Relaxed structures from a DFT study of the etch step (*NH)2(*O)SiF + H(g) → (*NH)(*O)SiHF + *NH• (H• breaking the Si-N back bond, from the Si side; NH in place of two of the site's O neighbours) on α-cristobalite SiO2(101) with 4.9 single silanols per nm²

They can include metastable forms and reference structures, such as a clean host or a free molecule. Learned potentials proposed many of the starting structures, and made any amorphous part.

A slab (FH18N2O61Si32, net moment 1 μB), relaxed in r2SCAN+rVV10 with the first 40 atoms held:
114
Lattice="12.8567 0 0 -2.0524 12.6918 0 0 0 22.5" pbc="T T F"
H 7.08 2.814 6
H 3.353 5.987 6
H -0.375 9.16 6
H 8.755 12.333 6
H 1.73 0.184 6.474
H 10.859 3.357 6.474
H 7.132 6.53 6.474
H 3.405 9.703 6.474
O 5.86 1.102 7.332
O 2.133 4.275 7.332
O 11.262 7.448 7.332
O 7.535 10.621 7.332
Si 6.589 2.542 7.355
Si 2.862 5.715 7.355
Si -0.866 8.888 7.355
Si 8.264 12.061 7.355
Si 2.254 0.295 7.843
O 9.267 0.518 7.774
Si 11.383 3.467 7.843
O 5.539 3.691 7.774
Si 7.656 6.64 7.843
O 1.812 6.864 7.774
Si 3.929 9.813 7.843
O 10.941 10.037 7.774
O 0 2.816 7.898
O 9.129 5.989 7.898
O 5.402 9.162 7.898
O 1.675 12.335 7.898
Si 5.232 0.017 8.345
O 2.383 1.84 8.29
Si 1.505 3.19 8.345
O 11.512 5.013 8.29
Si 10.634 6.363 8.345
O 7.785 8.186 8.29
Si 6.907 9.536 8.345
O 4.058 11.358 8.29
O 7.806 2.577 8.414
O 4.078 5.75 8.414
O 0.351 8.923 8.414
O 9.481 12.096 8.414
Si 10.78 11.239 8.849
Si 9.102 1.716 8.857
O 10.408 2.671 8.865
Si 5.377 4.891 8.852
O 6.679 5.847 8.864
Si 1.649 8.065 8.854
O 2.954 9.018 8.865
O -0.773 12.192 8.865
O 5.243 0.644 9.825
O 1.567 3.887 9.797
O 10.67 7.016 9.818
O 6.894 10.164 9.834
O 5.2 4.302 10.35
O 10.57 10.675 10.347
O 8.915 1.139 10.363
O 1.447 7.497 10.354
O 0.272 2.144 11.201
Si 0.941 3.614 11.248
O 9.193 5.378 11.224
Si 4.621 0.41 11.295
Si 10.006 6.777 11.263
O 5.536 8.47 11.315
Si 6.267 9.914 11.299
O 1.839 11.654 11.311
O 3.547 1.598 11.579
O -0.143 4.753 11.604
O 9.014 7.998 11.612
O 5.211 11.088 11.664
Si 9.52 1.368 11.852
Si 5.712 4.482 11.876
Si 1.955 7.658 11.884
Si -1.744 10.859 11.86
O 11.023 0.798 12.002
O -0.28 10.201 12.011
O 7.192 3.87 12.091
O 3.424 7.022 12.063
O 9.627 2.955 12.169
Si 12.559 1.124 12.324
Si 8.734 4.287 12.336
O 5.8 6.035 12.287
O 2.084 9.211 12.315
O -1.553 12.415 12.258
O 2.112 3.688 12.365
O 11.172 6.758 12.385
Si 4.954 7.409 12.403
O 7.464 9.982 12.388
Si 1.243 10.587 12.378
N 5.837 0.533 12.48
Si 3.363 2.73 12.723
Si -0.374 5.884 12.745
H 5.976 1.471 12.847
O 4.71 3.626 12.83
O 0.909 6.864 12.834
Si 8.783 9.122 12.757
O 10.062 10.113 12.84
Si 5.129 12.243 12.804
N 8.58 0.499 12.977
H 9.097 0.29 13.823
O -0.126 1.816 13.792
O 8.939 4.93 13.819
O 5.036 8.022 13.897
O 1.331 11.25 13.867
O 2.967 2.014 14.135
H 0.772 1.788 14.155
H 9.845 4.91 14.157
O -0.736 5.161 14.159
O 8.451 8.421 14.185
F 4.946 11.499 14.201
H 3.327 1.134 14.292
H -0.364 4.286 14.313
H 5.903 8.246 14.251
H 8.81 7.545 14.354
H 2.038 10.932 14.434
H 7.268 2.365 14.596

A slab (FH18N2O61Si32, net moment 1 μB), relaxed in r2SCAN+rVV10 with the first 40 atoms held:
114
Lattice="12.8567 0 0 -2.0524 12.6918 0 0 0 22.5" pbc="T T F"
H 7.08 2.814 6
H 3.353 5.987 6
H -0.375 9.16 6
H 8.755 12.333 6
H 1.73 0.184 6.474
H 10.859 3.357 6.474
H 7.132 6.53 6.474
H 3.405 9.703 6.474
O 5.86 1.102 7.332
O 2.133 4.275 7.332
O 11.262 7.448 7.332
O 7.535 10.621 7.332
Si 6.589 2.542 7.355
Si 2.862 5.715 7.355
Si -0.866 8.888 7.355
Si 8.264 12.061 7.355
Si 2.254 0.294 7.843
O 9.266 0.518 7.774
Si 11.383 3.467 7.843
O 5.539 3.691 7.774
Si 7.656 6.64 7.843
O 1.812 6.864 7.774
Si 3.929 9.813 7.843
O 10.942 10.037 7.774
O 0 2.816 7.898
O 9.129 5.989 7.898
O 5.402 9.162 7.898
O 1.675 12.335 7.898
Si 5.232 0.017 8.345
O 2.383 1.84 8.29
Si 1.505 3.19 8.345
O 11.512 5.013 8.29
Si 10.634 6.363 8.345
O 7.785 8.186 8.29
Si 6.907 9.536 8.345
O 4.058 11.358 8.29
O 7.806 2.577 8.414
O 4.078 5.75 8.414
O 0.351 8.923 8.414
O 9.48 12.096 8.414
Si 10.775 11.24 8.848
Si 9.104 1.715 8.854
O 10.408 2.669 8.858
Si 5.376 4.891 8.852
O 6.679 5.845 8.861
Si 1.65 8.063 8.857
O 2.954 9.018 8.866
O -0.772 12.186 8.865
O 5.247 0.613 9.845
O 1.573 3.893 9.792
O 10.696 7.041 9.806
O 6.887 10.162 9.835
O 5.193 4.292 10.344
O 10.511 10.699 10.345
O 8.948 1.148 10.371
O 1.462 7.484 10.356
O 0.233 2.186 11.201
Si 0.947 3.635 11.245
O 9.044 5.6 11.222
Si 10.005 6.894 11.247
Si 4.59 0.37 11.305
O 5.617 8.361 11.273
Si 6.256 9.848 11.284
O 1.779 11.63 11.317
O 3.534 1.583 11.547
O -0.128 4.785 11.59
O 9.108 8.185 11.571
O 5.118 10.93 11.665
Si 9.577 1.591 11.798
Si 11.064 10.909 11.848
O 9.779 3.199 11.861
Si 5.721 4.437 11.868
Si 1.948 7.667 11.894
O 7.227 3.866 12.029
O -0.365 10.179 11.961
O 10.99 0.858 12.06
O 3.431 7.072 12.1
Si 8.74 4.388 12.247
O -1.556 12.465 12.209
Si 12.55 1.164 12.334
O 5.778 5.973 12.326
O 2.005 9.219 12.315
O 2.129 3.684 12.351
O 11.156 6.773 12.38
Si 4.985 7.376 12.406
O 7.418 10.007 12.401
Si 1.14 10.577 12.377
N 5.748 0.378 12.561
H 6.274 1.24 12.699
Si 3.369 2.702 12.704
Si -0.385 5.9 12.734
O 4.736 3.564 12.817
O 0.905 6.864 12.843
Si 8.778 9.223 12.766
O 10.009 10.263 12.891
Si 4.668 11.742 12.995
N 8.441 1.329 13.077
O -0.098 1.839 13.803
O 8.975 4.849 13.787
O 5.149 8.032 13.875
F 3.777 10.755 13.89
O 1.101 11.233 13.867
H 5.823 12.031 13.856
H 8.887 1.303 13.996
H 0.813 1.814 14.136
O 2.939 1.989 14.109
H 9.899 4.897 14.073
O -0.775 5.168 14.139
H 6.044 8.118 14.223
O 8.443 8.463 14.163
H 3.294 1.106 14.264
H -0.369 4.313 14.318
H 1.907 11.077 14.37
H 9.018 7.753 14.46

A slab (FH18N2O61Si32, net moment 1 μB), relaxed in r2SCAN+rVV10 with the first 40 atoms held:
114
Lattice="12.8567 0 0 -2.0524 12.6918 0 0 0 22.5" pbc="T T F"
H 7.08 2.814 6
H 3.353 5.987 6
H -0.375 9.16 6
H 8.755 12.333 6
H 1.73 0.184 6.474
H 10.859 3.357 6.474
H 7.132 6.53 6.474
H 3.405 9.703 6.474
O 5.86 1.102 7.332
O 2.133 4.275 7.332
O 11.262 7.448 7.332
O 7.535 10.621 7.332
Si 6.589 2.542 7.355
Si 2.862 5.715 7.355
Si -0.866 8.888 7.355
Si 8.264 12.061 7.355
Si 2.254 0.295 7.843
O 9.267 0.518 7.774
Si 11.383 3.467 7.843
O 5.539 3.691 7.774
Si 7.656 6.64 7.843
O 1.812 6.864 7.774
Si 3.929 9.813 7.843
O 10.941 10.037 7.774
O 0 2.816 7.898
O 9.129 5.989 7.898
O 5.402 9.162 7.898
O 1.675 12.335 7.898
Si 5.232 0.017 8.345
O 2.383 1.84 8.29
Si 1.505 3.19 8.345
O 11.512 5.013 8.29
Si 10.634 6.363 8.345
O 7.785 8.186 8.29
Si 6.907 9.536 8.345
O 4.058 11.358 8.29
O 7.806 2.577 8.414
O 4.078 5.75 8.414
O 0.351 8.923 8.414
O 9.481 12.096 8.414
Si 5.381 4.895 8.848
Si 10.776 11.237 8.847
Si 9.102 1.712 8.862
O 10.406 2.67 8.866
O 6.68 5.852 8.862
Si 1.649 8.066 8.85
O 2.953 9.022 8.865
O -0.772 12.187 8.866
O 5.249 0.636 9.842
O 1.538 3.865 9.806
O 10.692 6.995 9.824
O 6.895 10.191 9.82
O 5.219 4.315 10.345
O 1.448 7.499 10.347
O 10.544 10.652 10.332
O 8.906 1.134 10.368
O 0.153 2.162 11.213
Si 0.866 3.614 11.244
O 9.209 5.337 11.217
Si 4.511 0.568 11.278
Si 10.024 6.737 11.261
O 5.578 8.492 11.317
Si 6.363 9.905 11.309
O 3.385 1.751 11.382
O 1.833 11.78 11.447
O -0.188 4.795 11.562
O 9.021 7.944 11.599
Si -1.733 10.84 11.83
O 5.4 11.105 11.829
Si 9.457 1.362 11.878
Si 5.683 4.518 11.882
Si 1.961 7.688 11.871
O -0.252 10.213 11.92
O 10.945 0.751 12.032
O 3.436 7.064 12.046
O 7.156 3.886 12.137
O 9.585 2.941 12.226
O -1.599 12.404 12.213
Si 12.488 1.099 12.325
O 5.808 6.071 12.287
O 2.089 9.249 12.283
O 7.599 9.952 12.34
O 1.997 3.708 12.398
Si 8.709 4.291 12.352
O 11.165 6.755 12.408
Si 4.963 7.446 12.4
Si 1.237 10.618 12.396
H 6.327 1.482 12.569
N 5.415 1.038 12.665
Si 3.296 2.775 12.662
Si -0.36 5.899 12.737
O 4.602 3.728 12.788
O 0.915 6.893 12.822
Si 8.869 9.059 12.763
O 10.158 10.034 12.847
N 8.409 0.661 13.039
Si 5.479 11.899 13.242
H 4.105 12.128 13.728
O -0.162 1.751 13.804
O 8.923 4.963 13.824
H 8.531 1.141 13.927
O 5.019 8.072 13.889
O 1.288 11.219 13.906
O 2.924 1.996 14.044
H 0.748 1.711 14.135
H 9.833 4.952 14.151
O -0.688 5.169 14.156
H 5.86 8.375 14.247
O 8.545 8.358 14.188
H 3.546 1.299 14.284
H -0.263 4.323 14.331
H 8.735 7.418 14.277
F 6.145 11.034 14.401
H 1.19 10.604 14.635

A slab (FH18N2O61Si32, net moment 1 μB), relaxed in r2SCAN+rVV10 with the first 40 atoms held:
114
Lattice="12.8567 0 0 -2.0524 12.6918 0 0 0 22.5" pbc="T T F"
H 7.08 2.814 6
H 3.353 5.987 6
H -0.375 9.16 6
H 8.755 12.333 6
H 1.73 0.184 6.474
H 10.859 3.357 6.474
H 7.132 6.53 6.474
H 3.405 9.703 6.474
O 5.86 1.102 7.332
O 2.133 4.275 7.332
O 11.262 7.448 7.332
O 7.535 10.621 7.332
Si 6.589 2.542 7.355
Si 2.862 5.715 7.355
Si -0.866 8.888 7.355
Si 8.264 12.061 7.355
Si 2.254 0.295 7.843
O 9.267 0.518 7.774
Si 11.383 3.467 7.843
O 5.539 3.691 7.774
Si 7.656 6.64 7.843
O 1.812 6.864 7.774
Si 3.929 9.813 7.843
O 10.941 10.037 7.774
O 0 2.816 7.898
O 9.129 5.989 7.898
O 5.402 9.162 7.898
O 1.675 12.335 7.898
Si 5.232 0.017 8.345
O 2.383 1.84 8.29
Si 1.505 3.19 8.345
O 11.512 5.013 8.29
Si 10.634 6.363 8.345
O 7.785 8.186 8.29
Si 6.907 9.536 8.345
O 4.058 11.358 8.29
O 7.806 2.577 8.414
O 4.078 5.75 8.414
O 0.351 8.923 8.414
O 9.481 12.096 8.414
Si 5.38 4.895 8.845
Si 9.101 1.713 8.863
O 10.405 2.67 8.866
O 6.68 5.852 8.862
Si 1.65 8.065 8.85
O 2.952 9.022 8.863
Si 10.78 11.237 8.851
O -0.772 12.191 8.865
O 5.248 0.669 9.825
O 1.523 3.854 9.812
O 10.701 6.987 9.826
O 6.866 10.205 9.819
O 5.215 4.307 10.338
O 1.461 7.484 10.343
O 10.58 10.652 10.343
O 8.9 1.141 10.371
Si 4.493 0.572 11.248
O 0.084 2.187 11.228
Si 0.835 3.622 11.245
O 9.199 5.339 11.215
Si 10.024 6.733 11.258
O 5.544 8.493 11.286
Si 6.339 9.899 11.308
O 3.359 1.746 11.38
O 1.84 11.77 11.372
O -0.194 4.826 11.556
O 9.022 7.944 11.576
Si 9.416 1.375 11.892
Si 5.669 4.512 11.877
Si 1.96 7.705 11.868
Si -1.734 10.862 11.856
O 5.416 11.095 11.917
O -0.248 10.272 12.021
O 10.893 0.746 12.078
O 7.143 3.888 12.145
O 3.429 7.074 12.087
O 9.563 2.951 12.239
O 2.108 9.273 12.219
O -1.642 12.431 12.221
Si 12.439 1.118 12.346
O 5.801 6.068 12.27
O 7.593 9.927 12.32
O 1.968 3.703 12.398
Si 8.692 4.304 12.357
O 11.149 6.762 12.419
Si 4.966 7.446 12.393
Si 1.272 10.645 12.398
H 6.324 1.443 12.527
N 5.398 1.029 12.637
Si 3.27 2.774 12.656
Si -0.363 5.922 12.741
Si 8.868 9.049 12.745
O 4.582 3.723 12.777
O 0.902 6.927 12.818
O 10.142 10.037 12.846
N 8.323 0.703 13.04
Si 5.689 11.813 13.354
O -0.2 1.771 13.822
O 8.911 4.981 13.826
H 8.35 1.265 13.888
O 5.113 8.088 13.873
O 1.357 11.199 13.919
O 2.906 2.004 14.045
F 4.291 11.869 14.13
H 0.708 1.714 14.155
H 9.821 4.955 14.155
O -0.68 5.184 14.157
H 6 8.155 14.245
O 8.51 8.343 14.163
H 3.529 1.313 14.296
H -0.241 4.347 14.336
H 8.8 7.434 14.297
H 6.528 11.065 14.292
H 2.248 11.313 14.269
